Relaxed crystal structures

Mg11CdO12 (P-3m1), relaxed in HSE06:
{"group": "P-3m1", "cell": {"a": 2.998, "c": 29.568}, "sites": [["Cd", "1a", 0, 0, 0], ["O", "2d", "1/3", "2/3", 0.0514], ["Mg", "2d", "2/3", "1/3", 0.0909], ["O", "2c", 0, 0, 0.1319], ["Mg", "2d", "1/3", "2/3", 0.1727], ["O", "2d", "2/3", "1/3", 0.2137], ["Mg", "2c", 0, 0, 0.2546], ["O", "2d", "1/3", "2/3", 0.2955], ["Mg", "2d", "2/3", "1/3", 0.3364], ["O", "2c", 0, 0, 0.3773], ["Mg", "2d", "1/3", "2/3", 0.4182], ["O", "2d", "2/3", "1/3", 0.4591], ["Mg", "1b", 0, 0, 0.5]]}

Mg18O17(O2) (P-3m1), relaxed in HSE06:
{"group": "P-3m1", "cell": {"a": 2.983, "c": 44.71}, "sites": [["O", "2c", 0, 0, 0.016], ["Mg", "2d", "1/3", "2/3", 0.0391], ["O", "2d", "2/3", "1/3", 0.0665], ["Mg", "2c", 0, 0, 0.0936], ["O", "2d", "1/3", "2/3", 0.1207], ["Mg", "2d", "2/3", "1/3", 0.1478], ["O", "2c", 0, 0, 0.1749], ["Mg", "2d", "1/3", "2/3", 0.202], ["O", "2d", "2/3", "1/3", 0.2291], ["Mg", "2c", 0, 0, 0.2562], ["O", "2d", "1/3", "2/3", 0.2832], ["Mg", "2d", "2/3", "1/3", 0.3103], ["O", "2c", 0, 0, 0.3374], ["Mg", "2d", "1/3", "2/3", 0.3645], ["O", "2d", "2/3", "1/3", 0.3916], ["Mg", "2c", 0, 0, 0.4187], ["O", "2d", "1/3", "2/3", 0.4458], ["Mg", "2d", "2/3", "1/3", 0.4729], ["O", "1b", 0, 0, 0.5]]}

Mg7CdO8 (R-3m), relaxed in HSE06:
{"group": "R-3m", "cell": {"a": 3.011, "c": 59.565}, "sites": [["Cd", "3a", 0, 0, 0], ["O", "6c", 0, 0, 0.3079], ["Mg", "6c", 0, 0, 0.3783], ["O", "6c", 0, 0, 0.0653], ["Mg", "6c", 0, 0, 0.2478], ["O", "6c", 0, 0, 0.4392], ["Mg", "6c", 0, 0, 0.1261], ["O", "6c", 0, 0, 0.1869], ["Mg", "3b", 0, 0, 0.5]]}

Mg11CdO12 (P4/mmm), relaxed in HSE06:
{"group": "P4/mmm", "cell": {"a": 3.018, "c": 25.59}, "sites": [["Cd", "1a", 0, 0, 0], ["O", "1c", 0.5, 0.5, 0], ["O", "2g", 0, 0, 0.0938], ["Mg", "2h", 0.5, 0.5, 0.0927], ["Mg", "2g", 0, 0, 0.1748], ["O", "2h", 0.5, 0.5, 0.1746], ["O", "2g", 0, 0, 0.2561], ["Mg", "2h", 0.5, 0.5, 0.256], ["Mg", "2g", 0, 0, 0.3374], ["O", "2h", 0.5, 0.5, 0.3374], ["O", "2g", 0, 0, 0.4187], ["Mg", "2h", 0.5, 0.5, 0.4187], ["Mg", "1b", 0, 0, 0.5], ["O", "1d", 0.5, 0.5, 0.5]]}

Mg6CdO7 (R-3m), relaxed in HSE06:
{"group": "R-3m", "cell": {"a": 3.015, "c": 104.627}, "sites": [["O", "3a", 0, 0, 0], ["Cd", "6c", 0, 0, 0.3192], ["O", "6c", 0, 0, 0.3619], ["Mg", "6c", 0, 0, 0.0397], ["O", "6c", 0, 0, 0.282], ["Mg", "6c", 0, 0, 0.3962], ["O", "6c", 0, 0, 0.0744], ["Mg", "6c", 0, 0, 0.2474], ["O", "6c", 0, 0, 0.4308], ["Mg", "6c", 0, 0, 0.109], ["O", "6c", 0, 0, 0.2128], ["Mg", "6c", 0, 0, 0.4654], ["O", "6c", 0, 0, 0.1436], ["Mg", "6c", 0, 0, 0.1782], ["O", "3b", 0, 0, 0.5]]}

Mg3Zn5O8 (Pmn21), relaxed in HSE06:
{"group": "Pmn2_1", "cell": {"a": 3.264, "b": 22.533, "c": 5.219}, "sites": [["Mg", "2a", 0, 0.0191, 0.38], ["O", "2a", 0, 0.0196, -0.0036], ["Mg", "2a", 0, 0.1074, 0.0083], ["O", "2a", 0, 0.1069, 0.392], ["Mg", "2a", 0, 0.8533, 0.0079], ["O", "2a", 0, 0.8539, 0.387], ["Zn", "2a", 0, 0.77, 0.5058], ["O", "2a", 0, 0.7702, 0.887], ["Zn", "2a", 0, 0.2716, 0.5029], ["O", "2a", 0, 0.2711, 0.8853], ["Zn", "2a", 0, 0.3546, 0.0037], ["O", "2a", 0, 0.3549, 0.3847], ["Zn", "2a", 0, 0.6039, 0.0038], ["O", "2a", 0, 0.6041, 0.3847], ["Zn", "2a", 0, 0.5207, 0.5038], ["O", "2a", 0, 0.5205, 0.8847]]}

CdZn3O4 (P-4m2), relaxed in HSE06:
{"group": "P-4m2", "cell": {"a": 3.308, "c": 18.876}, "sites": [["O", "1a", 0, 0, 0], ["Cd", "2g", 0, 0.5, 0.0749], ["O", "2f", 0.5, 0.5, 0.1501], ["Zn", "2g", 0, 0.5, 0.7915], ["O", "2e", 0, 0, 0.2668], ["Zn", "2g", 0, 0.5, 0.325], ["O", "2f", 0.5, 0.5, 0.3834], ["Zn", "2g", 0, 0.5, 0.5583], ["O", "1d", 0, 0, 0.5]]}

Cd5Zn19O24 (Pmm2), relaxed in HSE06:
{"group": "Pmm2", "cell": {"a": 3.293, "b": 9.895, "c": 18.766}, "sites": [["Cd", "1a", 0, 0, 0], ["Cd", "2g", 0, 0.3405, 0.0059], ["Cd", "2h", 0.5, 0.1696, 0.1496], ["Zn", "1a", 0, 0, 0.2814], ["Zn", "1a", 0, 0, 0.5137], ["Zn", "1a", 0, 0, 0.7526], ["Zn", "1d", 0.5, 0.5, 0.1509], ["Zn", "1d", 0.5, 0.5, 0.3985], ["Zn", "1d", 0.5, 0.5, 0.6327], ["Zn", "1d", 0.5, 0.5, 0.8685], ["Zn", "2g", 0, 0.3325, 0.5157], ["Zn", "2g", 0, 0.3336, 0.7503], ["Zn", "2g", 0, 0.3386, 0.2779], ["Zn", "2h", 0.5, 0.1652, 0.6332], ["Zn", "2h", 0.5, 0.1688, 0.3962], ["Zn", "2h", 0.5, 0.1699, 0.8693], ["O", "1b", 0, 0.5, 0.0892], ["O", "1b", 0, 0.5, 0.34], ["O", "1b", 0, 0.5, 0.5739], ["O", "1b", 0, 0.5, 0.8095], ["O", "1c", 0.5, 0, 0.2231], ["O", "1c", 0.5, 0, 0.454], ["O", "1c", 0.5, 0, 0.6932], ["O", "1c", 0.5, 0, 0.9248], ["O", "2g", 0, 0.1651, 0.5739], ["O", "2g", 0, 0.1662, 0.0747], ["O", "2g", 0, 0.1687, 0.8101], ["O", "2g", 0, 0.1707, 0.3368], ["O", "2h", 0.5, 0.3327, 0.4568], ["O", "2h", 0.5, 0.3331, 0.6913], ["O", "2h", 0.5, 0.3361, 0.9296], ["O", "2h", 0.5, 0.3458, 0.2183]]}

Cd3Zn17O20 (Pmm2), relaxed in PBE0:
{"group": "Pmm2", "cell": {"a": 6.558, "b": 3.273, "c": 23.271}, "sites": [["Cd", "2e", 0.2398, 0, 0], ["O", "1a", 0, 0, 0.067], ["O", "1c", 0.5, 0, 0.0557], ["Zn", "1b", 0, 0.5, 0.1165], ["Cd", "1d", 0.5, 0.5, 0.1162], ["O", "2f", 0.2327, 0.5, 0.1707], ["Zn", "2e", 0.2431, 0, 0.2188], ["O", "1a", 0, 0, 0.2687], ["O", "1c", 0.5, 0, 0.2645], ["Zn", "1b", 0, 0.5, 0.3161], ["Zn", "1d", 0.5, 0.5, 0.3133], ["O", "2f", 0.253, 0.5, 0.3626], ["Zn", "2e", 0.2517, 0, 0.4107], ["O", "1a", 0, 0, 0.4581], ["O", "1c", 0.5, 0, 0.4591], ["Zn", "1b", 0, 0.5, 0.5063], ["Zn", "1d", 0.5, 0.5, 0.507], ["O", "2f", 0.2492, 0.5, 0.5545], ["Zn", "2e", 0.2493, 0, 0.6026], ["O", "1a", 0, 0, 0.6508], ["O", "1c", 0.5, 0, 0.6502], ["Zn", "1b", 0, 0.5, 0.6989], ["Zn", "1d", 0.5, 0.5, 0.6982], ["O", "2f", 0.2509, 0.5, 0.7465], ["Zn", "2e", 0.2517, 0, 0.7946], ["O", "1a", 0, 0, 0.8416], ["O", "1c", 0.5, 0, 0.8432], ["Zn", "1b", 0, 0.5, 0.8893], ["Zn", "1d", 0.5, 0.5, 0.8917], ["O", "2f", 0.2465, 0.5, 0.9384]]}

Cd5Zn22O27 (Imm2), relaxed in PBE0:
{"group": "Imm2", "cell": {"a": 3.285, "b": 9.867, "c": 42.083}, "sites": [["Cd", "2a", 0, 0, 0], ["Cd", "4d", 0, 0.3405, 0.0027], ["O", "2b", 0, 0.5, 0.0399], ["O", "4d", 0, 0.1661, 0.0334], ["Zn", "2a", 0, 0, 0.5675], ["Cd", "4d", 0, 0.3305, 0.5669], ["O", "2b", 0, 0.5, 0.5998], ["O", "4d", 0, 0.1543, 0.5976], ["Zn", "2a", 0, 0, 0.1259], ["Zn", "4d", 0, 0.3384, 0.1242], ["O", "2b", 0, 0.5, 0.152], ["O", "4d", 0, 0.1707, 0.1507], ["Zn", "2a", 0, 0, 0.6781], ["Zn", "4d", 0, 0.3312, 0.6772], ["O", "2b", 0, 0.5, 0.7031], ["O", "4d", 0, 0.167, 0.7043], ["Zn", "2a", 0, 0, 0.2298], ["Zn", "4d", 0, 0.3331, 0.2306], ["O", "2b", 0, 0.5, 0.2568], ["O", "4d", 0, 0.1657, 0.2566], ["Zn", "2a", 0, 0, 0.7832], ["Zn", "4d", 0, 0.3335, 0.7831], ["O", "2b", 0, 0.5, 0.8094], ["O", "4d", 0, 0.1668, 0.8095], ["Zn", "2a", 0, 0, 0.3357], ["Zn", "4d", 0, 0.3338, 0.336], ["O", "2b", 0, 0.5, 0.3626], ["O", "4d", 0, 0.1664, 0.3621], ["Zn", "2a", 0, 0, 0.8893], ["Zn", "4d", 0, 0.3338, 0.8884], ["O", "2b", 0, 0.5, 0.915], ["O", "4d", 0, 0.1685, 0.9151], ["Zn", "2a", 0, 0, 0.4413], ["Zn", "4d", 0, 0.3302, 0.4415], ["O", "2b", 0, 0.5, 0.4664], ["O", "4d", 0, 0.1641, 0.4686]]}

Cd3Zn13O16 (Pmm2), relaxed in PBE0:
{"group": "Pmm2", "cell": {"a": 6.583, "b": 3.284, "c": 18.702}, "sites": [["Cd", "2e", 0.24, 0, 0], ["O", "1a", 0, 0, 0.0829], ["O", "1c", 0.5, 0, 0.069], ["Zn", "1b", 0, 0.5, 0.1443], ["Cd", "1d", 0.5, 0.5, 0.144], ["O", "2f", 0.2326, 0.5, 0.2115], ["Zn", "2e", 0.2431, 0, 0.2709], ["O", "1a", 0, 0, 0.3327], ["O", "1c", 0.5, 0, 0.3274], ["Zn", "1b", 0, 0.5, 0.3913], ["Zn", "1d", 0.5, 0.5, 0.3879], ["O", "2f", 0.2528, 0.5, 0.4488], ["Zn", "2e", 0.2512, 0, 0.5083], ["O", "1a", 0, 0, 0.5671], ["O", "1c", 0.5, 0, 0.5678], ["Zn", "1b", 0, 0.5, 0.6269], ["Zn", "1d", 0.5, 0.5, 0.6271], ["O", "2f", 0.2501, 0.5, 0.6862], ["Zn", "2e", 0.2513, 0, 0.7457], ["O", "1a", 0, 0, 0.804], ["O", "1c", 0.5, 0, 0.8058], ["Zn", "1b", 0, 0.5, 0.863], ["Zn", "1d", 0.5, 0.5, 0.8657], ["O", "2f", 0.2466, 0.5, 0.9236]]}

Cd3Zn17O20 (Pmm2), relaxed in HSE06:
{"group": "Pmm2", "cell": {"a": 6.562, "b": 3.275, "c": 23.282}, "sites": [["Cd", "2e", 0.2398, 0, 0], ["O", "1a", 0, 0, 0.0669], ["O", "1c", 0.5, 0, 0.0556], ["Zn", "1b", 0, 0.5, 0.1165], ["Cd", "1d", 0.5, 0.5, 0.1161], ["O", "2f", 0.2328, 0.5, 0.1706], ["Zn", "2e", 0.2432, 0, 0.2187], ["O", "1a", 0, 0, 0.2686], ["O", "1c", 0.5, 0, 0.2644], ["Zn", "1b", 0, 0.5, 0.316], ["Zn", "1d", 0.5, 0.5, 0.3132], ["O", "2f", 0.253, 0.5, 0.3625], ["Zn", "2e", 0.2517, 0, 0.4106], ["O", "1a", 0, 0, 0.458], ["O", "1c", 0.5, 0, 0.459], ["Zn", "1b", 0, 0.5, 0.5062], ["Zn", "1d", 0.5, 0.5, 0.5069], ["O", "2f", 0.2492, 0.5, 0.5545], ["Zn", "2e", 0.2493, 0, 0.6026], ["O", "1a", 0, 0, 0.6507], ["O", "1c", 0.5, 0, 0.6502], ["Zn", "1b", 0, 0.5, 0.6989], ["Zn", "1d", 0.5, 0.5, 0.6982], ["O", "2f", 0.2509, 0.5, 0.7465], ["Zn", "2e", 0.2517, 0, 0.7946], ["O", "1a", 0, 0, 0.8416], ["O", "1c", 0.5, 0, 0.8432], ["Zn", "1b", 0, 0.5, 0.8893], ["Zn", "1d", 0.5, 0.5, 0.8917], ["O", "2f", 0.2465, 0.5, 0.9384]]}

Cd3Zn17O20 (Pm), relaxed in HSE06:
{"group": "Pm", "cell": {"a": 5.713, "b": 16.549, "c": 5.292, "beta": 89.98}, "sites": [["Cd", "1a", 0.3333, 0, 0], ["O", "1a", 0.3389, 0, 0.42], ["Zn", "2c", 0.3232, 0.2067, 0.0038], ["O", "2c", 0.3019, 0.2036, 0.3775], ["Zn", "2c", 0.3351, 0.4027, 0.0019], ["O", "2c", 0.3384, 0.4028, 0.3793], ["Zn", "2c", 0.8363, 0.1025, 0.0026], ["O", "2c", 0.8435, 0.0947, 0.3747], ["Zn", "2c", 0.8357, 0.3056, 0.0026], ["O", "2c", 0.8433, 0.3118, 0.376], ["Zn", "1b", 0.8357, 0.5, 0.0015], ["O", "1b", 0.8392, 0.5, 0.3779], ["Zn", "1a", 0.6777, 0, 0.5046], ["O", "1a", 0.6989, 0, 0.878], ["Cd", "2c", 0.6657, 0.2032, 0.501], ["O", "2c", 0.6635, 0.2039, 0.9201], ["Zn", "2c", 0.6659, 0.4048, 0.5027], ["O", "2c", 0.6645, 0.4026, 0.8793], ["Zn", "2c", 0.1658, 0.1014, 0.5027], ["O", "2c", 0.16, 0.1104, 0.8755], ["Zn", "2c", 0.1661, 0.3061, 0.5022], ["O", "2c", 0.165, 0.3056, 0.8787], ["Zn", "1b", 0.1668, 0.5, 0.501], ["O", "1b", 0.1653, 0.5, 0.8789]]}

Cd3Zn17O20 (P-4), relaxed in HSE06:
{"group": "P-4", "cell": {"a": 10.366, "c": 4.65}, "sites": [["Cd", "1a", 0, 0, 0], ["Cd", "2g", 0, 0.5, 0.4979], ["Zn", "1c", 0.5, 0.5, 0], ["Zn", "4h", 0.3007, 0.1025, 0.0009], ["Zn", "4h", 0.3971, 0.7924, 0.0011], ["Zn", "4h", 0.2017, 0.8945, 0.5019], ["Zn", "4h", 0.4007, 0.3037, 0.4991], ["O", "4h", 0.1632, 0.0506, 0.2733], ["O", "4h", 0.4492, 0.1633, 0.2317], ["O", "4h", 0.7502, 0.2537, 0.254], ["O", "4h", 0.0561, 0.3391, 0.2228], ["O", "4h", 0.3521, 0.4517, 0.2516]]}
